Relaxed structures: amorphous In55Sn28Zn17 oxide

A learned potential made each cell by melting and quenching, and DFT then relaxed it at 0 K.

A cell of the glass, with its volume free (In22O62Sn11Zn7), relaxed in r2SCAN+rVV10:
102
Lattice="10.989 0 0 0 10.989 0 0 0 10.989" pbc="T T T"
O 9.53 5.679 0.162
O 4.389 9.338 0.287
Zn 2.475 6.441 0.37
In 2.63 2.55 0.553
O 10.381 3.312 0.706
Zn 8.049 8.643 0.677
In 10.714 7.331 0.882
In 2.486 10.035 0.885
Sn 8.413 4.006 0.964
O 8.276 1.867 1.074
O 1.733 4.593 1.117
O 7.058 6.998 1.23
In 10.496 1.285 1.332
In 5.155 7.755 1.258
O 1.679 8.081 1.339
O 1.533 1.105 1.737
O 6.487 4.097 1.667
O 9.286 8.306 2.148
O 5.857 0.445 2.189
O 3.727 2.95 2.355
O 9.483 10.938 2.596
Zn 5.54 2.679 2.662
In 0.118 4.371 2.675
Zn 3.062 4.747 2.694
O 8.973 4.856 2.714
Sn 7.712 0.889 2.792
O 3.754 6.508 2.766
Zn 7.993 6.669 2.926
O 0.406 6.419 3.01
O 3.101 9.924 2.962
O 5.706 8.516 3.218
O 10.4 2.449 3.292
In 2.043 7.954 3.457
In 2.454 1.732 3.573
Sn 4.967 10.324 3.659
O 7.065 2.454 3.803
Sn 9.431 9.398 3.937
O 1.815 3.839 3.975
Zn 8.051 4.018 4.289
O 7.549 10.508 4.324
O 4.29 1.175 4.383
O 6.731 5.73 4.373
O 0.379 8.854 4.439
In 5.033 6.922 4.451
O 8.784 7.636 4.667
Zn 10.546 6.604 4.847
O 1.318 0.756 4.952
Sn 10.596 1.693 5.118
O 3.376 8.034 5.133
O 9.327 5.055 5.466
O 9.83 10.778 5.504
O 5.306 10.255 5.719
O 8.814 2.325 5.786
In 1.918 4.366 6.033
O 1.05 6.233 5.989
In 7.672 6.465 6.134
In 0.868 9.995 6.19
In 7.838 0.454 6.293
Sn 4.326 1.1 6.413
O 3.368 2.9 6.442
O 0.306 3.056 6.471
O 5.566 7.253 6.59
Sn 4.196 8.915 6.818
O 2.871 10.469 6.84
O 6.249 1.76 6.864
Sn 9.533 3.81 7.111
O 7.717 4.733 7.482
O 0.205 8.559 7.63
O 8.435 7.586 7.701
O 0.272 0.254 7.877
O 2.664 5.183 7.955
In 1.303 6.846 8.015
O 8.402 10.434 8.143
O 3.223 7.844 8.186
O 5.457 9.675 8.319
O 3.965 1.231 8.408
Sn 6.785 3.107 8.393
O 8.711 2.426 8.477
O 5.277 4.409 8.453
O 10.326 5.084 8.462
In 4.678 6.416 8.517
In 3.428 3.343 8.588
Sn 7.229 8.847 8.742
In 2.015 0.579 8.955
Sn 10.551 9.755 9.143
In 8.541 6.114 9.303
O 6.547 7.067 9.461
O 1.557 2.721 9.63
O 6.363 1.649 9.779
In 8.248 0.87 9.961
O 7.488 4.304 10.136
O 0.994 6.48 10.127
O 1.374 9.852 10.054
In 5.113 10.948 10.088
In 0.367 4.438 10.196
O 9.493 8.314 10.194
O 7.155 9.943 10.525
O 10.06 0.208 10.553
O 4.111 3.475 10.553
O 3.277 0.682 10.787
O 4.284 6.39 10.783
In 5.581 4.778 10.966

A cell of the glass, with its volume free (In22O62Sn11Zn7), relaxed in r2SCAN+rVV10:
102
Lattice="10.9095 0 0 0 10.9095 0 0 0 10.9095" pbc="T T T"
Sn 2.441 1.773 0.056
O 3.166 10.815 0.221
In 5.585 4.492 0.321
O 8.008 4.631 0.251
O 0.779 5.027 0.307
O 1.042 8.02 0.289
O 0.162 0.219 0.507
O 3.488 3.473 0.505
Sn 8.159 6.723 0.623
In 4.563 7.551 0.958
Zn 7.138 9.745 0.966
In 1.687 9.68 1.283
O 6.88 0.702 1.431
O 6.281 6.299 1.418
O 9.659 2.711 1.509
O 8.485 8.5 1.612
In 0.349 6.487 1.651
O 1.616 2.104 1.851
O 5.998 3.483 2.146
O 5.759 8.984 2.067
O 9.309 5.943 2.189
O 3.184 8.517 2.198
Sn 10.703 1.201 2.313
In 8.116 3.823 2.255
In 2.803 3.868 2.479
O 3.869 5.772 2.531
O 0.89 10.568 3.004
In 5.979 1.522 3.064
O 1.244 5.095 3.054
O 4.13 0.677 3.16
O 9.022 0.188 3.308
O 0.783 7.801 3.252
In 5.728 5.92 3.48
Sn 4.446 9.521 3.532
Zn 2.501 6.777 3.615
In 7.858 9.285 3.55
O 7.678 4.88 3.954
O 10.635 2.185 4.076
In 9.056 6.514 4.249
O 7.15 7.409 4.259
O 7.373 2.281 4.356
O 2.765 3.209 4.5
Sn 0.523 9.309 4.521
O 6.212 10.337 4.469
O 4.622 7.772 4.606
In 0.588 3.941 4.725
O 2.823 9.883 4.747
O 9.47 8.556 4.872
In 3.133 1.158 4.976
Sn 9.073 1.251 5.069
O 5.349 4.753 5.24
O 10.384 5.538 5.305
O 2.353 6.525 5.534
Sn 7.212 3.944 5.698
O 10.517 10.782 5.687
O 9.133 3.09 6.038
Zn 3.199 8.296 6.147
In 3.481 4.919 6.244
In 6.141 7.239 6.172
O 4.8 1.521 6.283
O 1.125 8.749 6.381
O 1.929 1.024 6.633
O 7.628 5.769 6.636
Zn 0.717 6.278 6.601
In 6.095 10.694 6.616
O 8.063 0.593 6.73
O 1.364 4.245 6.674
Zn 9.14 8.695 6.874
O 4.49 6.627 7.207
O 7.166 8.795 7.19
O 4.294 9.575 7.267
Sn 0.733 10.495 7.379
O 6.72 3.14 7.483
O 10.191 7.097 7.655
In 8.744 2.363 7.944
In 1.436 2.6 7.869
Sn 4.903 2.407 8.126
O 3.527 3.893 8.135
O 10.693 1.179 8.265
In 8.633 5.907 8.479
O 10.171 9.441 8.545
O 9.667 4.141 8.662
O 1.921 6.585 8.747
O 5.601 0.471 8.757
Zn 3.939 7.139 8.892
O 1.825 9.62 8.903
O 3.174 1.402 9.016
Zn 6.709 8.71 9.125
Sn 3.754 10.295 9.101
Sn 0.38 7.797 9.304
O 7.184 6.924 9.702
In 9.683 0.03 9.912
O 1.168 2.937 9.895
O 5.681 2.91 9.932
O 4.745 8.673 9.927
O 8.677 1.865 9.96
In 2.409 4.857 9.967
O 7.698 10.127 10.07
O 9.778 6.773 10.28
In 6.752 1.226 10.4
O 4.17 5.962 10.482
In 10.081 3.76 10.64

A cell of the glass, with its volume free (In22O61Sn11Zn6), relaxed in r2SCAN+rVV10:
100
Lattice="10.9482 0 0 0 10.9482 0 0 0 10.9482" pbc="T T T"
In 10.917 1.92 0.082
In 5.168 4.018 0.111
In 3.415 0.216 0.21
Zn 1.619 5.405 0.364
O 5.165 10.088 0.657
In 6.362 0.938 0.839
O 6.92 3.032 1.022
O 0.351 6.882 1.031
O 8.393 8.377 1.086
O 9.095 5.23 1.183
O 9.465 2.695 1.454
O 8.103 0.018 1.597
O 2.316 8.917 1.618
O 10.809 0.432 1.66
O 5.396 7.683 1.844
O 5.023 4.471 2.093
O 2.609 5.825 2.29
O 3.242 0.224 2.427
O 2.475 2.861 2.597
Zn 4.571 6.183 2.635
O 5.46 1.585 2.663
In 4.465 9.355 2.685
In 1.298 10.441 2.744
Sn 9.302 1.197 2.897
In 9.721 4.367 2.931
In 1.275 7.316 2.926
Sn 8.068 9.132 2.927
In 6.367 3.399 3.203
O 0.161 8.853 3.588
O 6.325 9.81 3.648
Sn 3.757 1.799 3.705
Sn 2.052 4.409 3.708
O 0.34 5.419 3.741
O 7.866 4.73 3.866
O 10.378 2.561 3.97
O 9.117 10.471 4.075
O 7.699 1.919 4.213
O 3.067 8.585 4.183
O 5.354 6.497 4.438
O 8.273 7.702 4.391
O 1.324 0.327 4.67
O 4.782 3.303 4.817
O 4.39 0.531 5.115
Sn 7.149 6.196 5.11
In 6.529 0.356 5.197
O 2.867 5.474 5.184
O 2.182 2.96 5.295
Zn 2.979 10.213 5.435
In 10.877 9.822 5.463
In 3.852 7.251 5.68
In 0.391 1.979 5.829
Zn 8.096 3.13 5.782
Zn 8.516 8.446 6.302
Sn 3.623 3.97 6.407
O 7.401 4.781 6.474
O 10.34 8.149 6.523
O 4.628 9.023 6.466
O 7.473 10.041 6.65
O 10.22 0.384 6.793
O 9.769 3.081 6.795
O 7.022 1.749 7.006
O 6.997 7.321 7.013
O 1.681 10.032 6.993
O 4.705 5.527 7.307
O 2.555 7.404 7.444
O 4.042 2.615 7.938
O 2.209 4.599 7.898
Sn 6.16 9.105 7.851
In 0.537 7.449 8.047
In 8.868 1.333 8.128
O 1.062 2.122 8.055
In 3.283 9.447 8.154
In 6.702 5.484 8.308
Zn 0.728 0.149 8.395
In 10.77 4.08 8.352
O 5.023 10.779 8.405
Sn 5.776 1.696 8.669
O 10.319 5.993 8.786
Sn 3.57 6.175 8.903
O 4.658 8.142 9.054
Sn 2.444 2.999 9.278
O 6.503 3.541 9.32
O 9.382 2.918 9.543
O 7.299 8.79 9.528
O 10.171 0.376 9.677
O 7.385 0.776 9.734
O 10.361 8.552 9.823
O 2.155 10.072 9.79
O 7.953 5.688 9.939
O 2.029 6.88 9.932
O 5.34 5.999 10.054
O 3.304 4.5 10.311
O 0.759 3.875 10.358
O 4.772 1.815 10.529
In 8.761 9.999 10.532
O 2.025 1.631 10.69
In 9.508 6.811 10.795
Sn 8.284 3.899 10.851
In 5.864 7.999 10.852
In 1.22 8.539 10.901

A cell of the glass, with its volume free (In22O62Sn11Zn7), relaxed in r2SCAN+rVV10:
102
Lattice="10.9928 0 0 0 10.9928 0 0 0 10.9928" pbc="T T T"
O 4.751 8.332 0.017
O 0.271 1.368 0.165
O 8.338 2.431 0.238
In 6.943 7.028 0.183
Sn 5.225 10.304 0.156
In 8.575 0.368 0.372
In 6.316 3.034 0.485
O 8.926 7.124 0.56
In 3.744 5.715 0.717
In 10.656 8.255 0.687
O 5.941 1.054 0.913
In 0.856 3.215 0.964
In 1.574 10.968 1.133
O 1.579 8.963 1.411
O 10.045 10.172 1.407
O 4.699 3.976 1.499
In 9.737 5.475 1.614
O 5.713 6.491 1.832
O 5.484 9.859 2.146
O 1.776 1.7 2.262
O 3.086 6.754 2.405
O 10.89 7.038 2.457
O 10.283 3.535 2.613
O 8.134 0.609 2.706
Zn 3.552 2.883 2.673
O 1.891 4.116 2.838
O 8.114 5.209 2.805
Sn 6.052 0.661 2.929
O 6.784 2.768 2.865
In 4.756 8.117 2.91
In 6.005 4.747 3.176
Sn 1.527 8.041 3.205
O 4.206 1.245 3.365
Sn 8.715 2.543 3.442
Sn 9.618 10.304 3.446
O 8.304 8.816 3.611
O 10.349 1.287 3.861
Sn 0.879 2.636 3.876
O 0.494 9.693 3.933
Zn 2.877 5.469 3.986
In 8.222 6.835 4.128
O 3.186 8.918 4.135
O 4.254 4.064 4.279
O 6.06 7.821 4.504
O 6.011 0.02 4.845
O 1.645 6.79 4.778
O 6.883 5.309 5.052
In 3.961 0.617 5.323
O 1.89 1.504 5.272
O 8.383 2.644 5.394
O 0.535 3.83 5.462
O 9.657 6.396 5.528
In 7.243 9.507 5.544
O 9.204 10.473 5.469
Zn 0.415 5.723 5.727
In 0.795 10.573 5.813
O 3.864 6.168 5.86
Sn 5.819 6.656 6.167
In 2.935 8.158 6.17
In 4.109 4.058 6.41
Zn 7.591 4.021 6.554
O 7.587 7.663 6.558
O 2.9 10.38 6.622
O 4.61 2.029 6.75
O 0.852 8.675 6.673
In 8.767 1.057 6.835
O 10.876 0.93 7.145
In 1.197 2.677 7.054
O 4.949 8.231 7.101
O 5.819 4.908 7.317
Sn 9.181 6.791 7.426
O 7.24 10.658 7.422
O 0.275 6.245 7.738
O 2.536 4.101 7.856
O 7.682 2.491 8.031
O 8.565 5.034 7.996
In 5.94 1.277 8.198
Sn 0.689 8.238 8.61
O 2.799 8.343 8.565
O 9.588 8.361 8.582
O 2.071 1.516 8.741
O 10.816 3.085 8.747
In 2.941 10.575 8.834
Zn 7.859 9.444 8.924
Sn 4.724 7.846 9.07
O 5.039 10.53 9.07
Sn 0.067 0.976 9.227
Zn 5.805 4.745 9.185
O 6.742 7.596 9.182
O 9.197 0.322 9.317
Zn 3.253 2.986 9.438
In 0.904 5.073 9.365
O 0.89 10.086 9.488
O 5.171 2.807 9.59
In 8.848 3.653 9.578
O 4.342 5.956 9.736
O 0.758 7.1 10.258
O 7.136 4.827 10.591
O 2.309 4.217 10.751
O 7.237 9.86 10.779
O 10.472 4.514 10.923
O 3.299 0.005 10.974

A cell of the glass, with its volume free (In22O62Sn11Zn7), relaxed in r2SCAN+rVV10:
102
Lattice="10.974 0 0 0 10.974 0 0 0 10.974" pbc="T T T"
O 3.982 7.119 0.077
O 1.201 7.747 0.065
In 10.714 3.627 0.219
O 6.841 7.706 0.231
In 5.853 0.69 0.323
O 4.1 1.672 0.696
O 9.475 7.911 0.831
In 2.3 0.65 0.871
O 8.82 4.993 0.867
In 2.279 6.142 0.908
Zn 0.193 9.016 1.135
Zn 9.945 0.8 1.391
In 5.624 6.31 1.406
O 7.149 2.555 1.452
O 0.635 5.044 1.572
In 7.778 9.122 1.566
O 0.605 10.829 1.912
O 10.008 2.669 1.964
O 6.017 10.364 2.023
O 3.877 5.019 2.148
In 4.092 2.963 2.289
In 9.999 6.461 2.258
O 2.053 2.296 2.587
Sn 8.302 3.838 2.596
O 8.744 10.753 2.558
O 2.971 10.526 2.733
O 2.155 7.262 2.812
O 6.869 5.338 2.973
O 5.214 7.448 3.155
O 10.733 8.233 3.155
In 7.03 0.904 3.418
In 0.55 3.681 3.353
O 8.002 8.05 3.431
In 4.597 9.479 3.373
O 5.276 2.061 3.622
O 9.752 4.923 3.626
Sn 1.585 0.622 3.784
In 3.439 6.099 3.878
O 8.081 2.685 4.241
In 9.46 9.592 4.246
Sn 6.757 6.834 4.435
Sn 1.385 8.339 4.365
O 0.174 1.904 4.56
O 1.883 4.792 4.654
O 5.765 10.573 4.674
O 0.586 10.131 4.799
O 3.316 8.467 4.918
O 8.33 0.202 5.187
Zn 4.658 1.191 5.329
O 2.744 1.267 5.287
O 4.63 5.974 5.513
Zn 7.188 3.7 5.651
O 7.518 5.595 5.813
In 9.475 1.792 5.889
O 0.725 7.405 6.018
O 6.188 8.025 6.041
O 8.905 8.648 6.032
O 5.537 2.846 6.187
Zn 1.457 2.241 6.331
In 6.945 10.007 6.295
In 0.919 5.326 6.455
O 10.781 3.433 6.629
In 4.198 4.291 6.585
In 4.172 7.853 6.769
O 5.174 0.367 7.155
O 8.184 2.924 7.211
O 2.339 3.907 7.299
Sn 10.039 7.928 7.426
O 10.171 5.927 7.504
In 7.098 6.32 7.707
O 9.962 0.737 7.763
O 3.156 9.357 7.799
O 1.768 1.218 8.026
Zn 5.864 2.123 7.964
O 5.465 4.89 8.111
Sn 9.617 4.006 8.232
O 3.025 6.646 8.172
O 7.451 10.227 8.228
Sn 3.71 0.161 8.522
O 0.322 9.038 8.487
O 5.574 7.534 8.639
O 8.392 7.758 8.748
O 3.983 2.164 8.898
Sn 0.432 0.061 8.988
Sn 2.215 3.129 9.236
O 8.158 5.133 9.155
In 8.485 0.757 9.314
O 0.407 4.246 9.279
In 2.217 8.304 9.365
Sn 4.431 5.849 9.535
Sn 6.595 9.024 9.583
O 6.681 1.865 9.67
O 9.22 2.768 9.894
O 4.959 10.248 9.921
O 2.181 10.485 10.02
O 2.947 4.673 10.295
O 10.144 0.042 10.52
Zn 8.567 6.694 10.492
In 7.34 3.677 10.553
O 1.243 2.113 10.683
O 5.773 4.975 10.837
O 7.553 10.38 10.815

A cell of the glass, with its volume free (In20O58Sn11Zn6), relaxed in r2SCAN+rVV10:
95
Lattice="10.6114 0 0 0 10.6114 0 0 0 10.6114" pbc="T T T"
O 10.224 6.935 0.057
O 1.824 9.276 0.121
In 6.041 10.166 0.357
O 6.738 1.617 0.539
O 0.891 3.875 0.892
O 4.734 4.177 0.86
Sn 6.115 5.696 0.921
O 7.329 7.368 0.859
O 7.717 4.436 0.977
In 9.787 5.15 0.99
O 9.222 9.324 0.965
In 3.348 8.385 1.178
O 1.409 1.053 1.45
In 2.776 4.833 1.37
O 9.24 2.349 1.695
In 0.441 9.816 1.726
O 4.416 10.056 1.835
O 4.425 6.802 1.91
In 3.604 1.365 2.108
O 6.957 10.114 2.377
In 8.04 8.329 2.566
In 7.593 1.514 2.653
In 0.432 2.3 2.796
O 2.715 3.151 2.848
O 1.733 8.453 2.769
O 9.621 6.054 2.895
O 6.385 5.66 3.044
O 1.854 5.758 2.971
O 5.502 1.929 3.057
O 9.759 8.727 3.608
O 0.688 0.326 3.776
In 5.764 3.813 3.765
Zn 5.553 10.093 3.81
Sn 4.915 6.848 3.879
Sn 0.496 7.122 3.885
O 7.773 3.313 4.083
O 3.73 0.364 4.187
O 6.452 8.162 4.179
O 0.272 3.649 4.343
Zn 2.322 9.681 4.297
O 8.525 0.851 4.46
Sn 2.207 4.338 4.45
In 9.083 4.784 4.621
O 4.201 5.074 4.608
O 3.645 8.021 4.889
Sn 9.929 10.194 5.06
O 1.477 5.966 5.434
O 9.402 6.662 5.462
O 0.99 8.583 5.511
O 2.761 2.897 5.742
O 6.048 0.361 5.834
Sn 4.322 1.5 5.758
O 5.687 2.986 5.804
In 7.741 2.157 5.955
In 7.413 7.535 6.072
O 6.62 5.63 6.329
O 8.749 9.193 6.396
O 0.019 0.828 6.518
Sn 2.475 7.428 6.47
Zn 4.934 4.67 6.63
O 8.878 3.924 6.65
O 3.238 0.545 7.047
Zn 1.696 1.8 7.065
Zn 10.003 7.681 7.099
O 5.916 8.442 7.255
O 3.83 6.228 7.36
O 8.111 0.947 7.657
Sn 6.593 10.241 7.699
In 10.399 4.604 7.847
O 0.877 6.406 7.873
O 2.584 8.526 8.106
O 4.296 3.612 8.186
Sn 9.959 0.282 8.324
In 7.389 5.107 8.275
O 8.446 6.937 8.268
O 1.399 3.436 8.39
In 2.873 4.937 8.717
Zn 4.96 7.475 8.673
O 1.329 0.67 8.819
O 10.172 8.955 8.758
O 6.977 3.19 8.934
O 5.304 0.547 8.957
In 3.246 10.349 9.037
O 5.892 5.985 9.538
O 7.442 9.562 9.472
O 9.289 4.414 9.575
In 1.235 7.675 9.56
O 9.769 1.603 9.79
In 5.153 2.621 9.801
Sn 8.683 8.078 10.006
O 4.556 8.811 10.055
In 1.249 2.179 10.254
O 2.607 6.183 10.345
Sn 8.276 2.766 10.433
O 3.421 1.721 10.564
